Relaxed structures: Pm-3m CsBr(110) on P63/mmc MoSe2(0001)

4 cells of CsBr(110) on 11 of MoSe2(0001), with [001] along [5-4-10]; the film is strained by +3.9% and −2.6% in the plane and −0.2% along its normal. The learned potential PET-MAD placed the film on the substrate, for up to three pairs of terminations. DFT then relaxed up to 6 Å on each side of the interface, with the rest of the substrate held and the rest of the film rigid, and the same atoms of each slab alone.

The strained slab of Pm-3m CsBr(110) alone (24 Br and 24 Cs atoms), relaxed in r2SCAN+rVV10:
48
Lattice="-1.655 8.5995 0 -11.5849 -2.8665 0 0 0 28.8" pbc="T T F"
Br -8.347 0.526 6.84
Br -2.554 1.963 6.838
Cs -5.859 3.399 6.846
Br -9.171 4.828 6.836
Br -3.379 6.264 6.841
Cs -10.822 -2.333 6.862
Cs -5.03 -0.902 6.875
Cs -11.654 1.962 6.868
Cs -7.92 -1.624 9.875
Br -11.235 -0.189 9.866
Cs -2.134 -0.188 9.873
Br -5.444 1.245 9.863
Cs -8.749 2.676 9.877
Br -12.063 4.113 9.863
Cs -2.96 4.11 9.882
Br -6.27 5.541 9.863
Cs -10.818 -2.339 12.91
Cs -5.025 -0.906 12.91
Br -8.335 0.527 12.91
Cs -11.645 1.96 12.91
Br -2.543 1.96 12.91
Cs -5.853 3.394 12.91
Br -9.163 4.827 12.91
Br -3.37 6.26 12.91
Cs -7.922 -1.623 15.923
Br -11.232 -0.189 15.923
Cs -2.129 -0.189 15.923
Br -5.439 1.244 15.923
Cs -8.749 2.677 15.923
Br -12.059 4.11 15.923
Cs -2.957 4.11 15.923
Br -6.267 5.544 15.923
Cs -10.806 -2.33 18.946
Cs -5.013 -0.897 18.946
Br -8.34 0.523 18.95
Cs -11.633 1.969 18.946
Br -2.548 1.956 18.95
Cs -5.841 3.403 18.946
Br -9.168 4.822 18.95
Br -3.375 6.256 18.95
Cs -7.922 -1.623 21.95
Cs -2.13 -0.19 21.95
Cs -8.749 2.677 21.95
Cs -2.957 4.11 21.95
Br -11.235 -0.193 21.964
Br -5.442 1.24 21.964
Br -12.062 4.107 21.964
Br -6.27 5.54 21.964
